Relaxed point defects in Co13Ni16 (I-43m)

Each is one defect in a periodic cell, named by the atoms that it adds and removes. Nearby atoms may have rearranged, and its site needn't be the most stable one. Unless it was free, the lattice is the bulk crystal's, which may come from another functional.

One Co vacancy (Co25Ni32, net moment 67.7 μB), relaxed in r2SCAN:
57
Lattice="0 0 -8.556 0 8.556 0 8.556 8.556 -8.556" pbc="T T T"
Co 7.813 14.788 -16.268
Co 8.121 8.121 -14.738
Ni 5.561 8.229 -14.065
Ni 8.229 14.117 -14.065
Co 6.665 12.071 -13.626
Ni 7.278 9.825 -13.155
Ni 7.38 7.38 -12.555
Co 5.083 6.695 -12.059
Co 6.695 13.639 -12.059
Ni 5.473 8.907 -11.615
Ni 8.197 11.605 -11.614
Ni 5.767 11.335 -11.336
Co 7.76 9.336 -10.96
Co 3.481 3.481 -10.433
Co 5.062 5.062 -10.441
Ni 7.052 7.052 -10.09
Ni 1.196 3.893 -9.751
Ni 4.63 7.346 -9.757
Ni 3.893 9.752 -9.751
Ni 7.346 13.186 -9.757
Co 0.787 6.134 -9.331
Co 2.397 7.77 -9.312
Co 6.134 9.343 -9.331
Co 7.77 10.953 -9.312
Ni 3.074 5.47 -8.906
Ni 5.47 11.63 -8.906
Co 8.555 8.555 -8.583
Ni 3.006 3.006 -8.211
Ni 5.533 5.533 -8.221
Co 0.731 2.3 -7.665
Co 6.232 7.813 -7.712
Co 2.3 9.287 -7.665
Ni 1.208 4.568 -7.343
Ni 3.978 7.336 -7.338
Ni 4.568 9.764 -7.343
Ni 7.336 12.534 -7.338
Ni 1.564 6.981 -7.047
Ni 6.981 10.12 -7.047
Co 3.491 5.053 -6.692
Co 5.053 12.047 -6.692
Ni 2.764 2.764 -5.786
Ni 5.779 5.779 -5.793
Ni 0.32 3.038 -5.5
Ni 3.038 8.876 -5.5
Co 1.881 5.027 -5.068
Co 3.515 6.665 -5.07
Co 5.027 10.437 -5.068
Ni 1.269 7.278 -4.599
Co 4.274 4.274 -4.282
Ni 1.161 1.161 -4.077
Co 1.849 3.453 -3.503
Co 3.453 10.405 -3.503
Ni 0.351 5.473 -3.06
Ni 3.049 8.197 -3.058
Ni 2.779 5.767 -2.78
Co 0.78 7.76 -2.404
Ni 1.478 1.478 -1.558

One Ni vacancy (Co26Ni31, net moment 69.1 μB), relaxed in r2SCAN:
57
Lattice="0 0 -8.556 0 8.556 0 8.556 8.556 -8.556" pbc="T T T"
Co 7.783 14.734 -16.311
Ni 7.051 10.071 -15.572
Co 7.846 7.846 -14.699
Ni 5.534 8.21 -14.043
Ni 8.21 14.09 -14.043
Co 6.663 12.06 -13.618
Ni 7.337 9.801 -13.138
Ni 7.358 7.358 -12.484
Co 5.066 6.676 -12.048
Co 6.676 13.622 -12.048
Ni 5.473 8.889 -11.615
Ni 8.183 11.606 -11.61
Ni 5.749 11.313 -11.349
Co 7.765 9.33 -10.945
Co 3.463 3.463 -10.467
Co 5.041 5.041 -10.441
Ni 7.042 7.042 -10.053
Ni 4.618 7.334 -9.766
Ni 3.914 9.758 -9.775
Ni 7.334 13.174 -9.766
Co 2.393 7.776 -9.325
Co 6.145 9.338 -9.339
Co 7.776 10.949 -9.325
Ni 3.064 5.481 -8.917
Ni 5.481 11.62 -8.917
Co 0.008 0.008 -8.532
Ni 3.044 3.044 -8.235
Ni 5.504 5.504 -8.227
Co 6.178 7.783 -7.755
Co 0.775 2.378 -7.733
Co 2.378 9.331 -7.733
Ni 1.213 4.618 -7.354
Ni 4.618 9.769 -7.354
Ni 3.947 7.331 -7.343
Ni 7.331 12.503 -7.343
Ni 1.515 7.051 -7.016
Co 3.49 5.057 -6.696
Co 5.057 12.046 -6.696
Co 0.88 0.88 -5.928
Ni 2.768 2.768 -5.811
Ni 5.781 5.781 -5.796
Ni 0.325 3.124 -5.488
Ni 3.124 8.881 -5.488
Co 1.875 5.05 -5.067
Co 3.504 6.663 -5.063
Co 5.05 10.431 -5.067
Ni 1.245 7.337 -4.582
Co 4.257 4.257 -4.296
Co 1.823 3.434 -3.528
Co 3.434 10.379 -3.528
Ni 0.333 5.473 -3.059
Ni 3.05 8.183 -3.054
Ni 2.757 5.749 -2.793
Co 0.774 7.765 -2.389
Ni 1.486 1.486 -1.583
Ni 1.202 3.914 -1.219
Co 0.782 6.145 -0.783
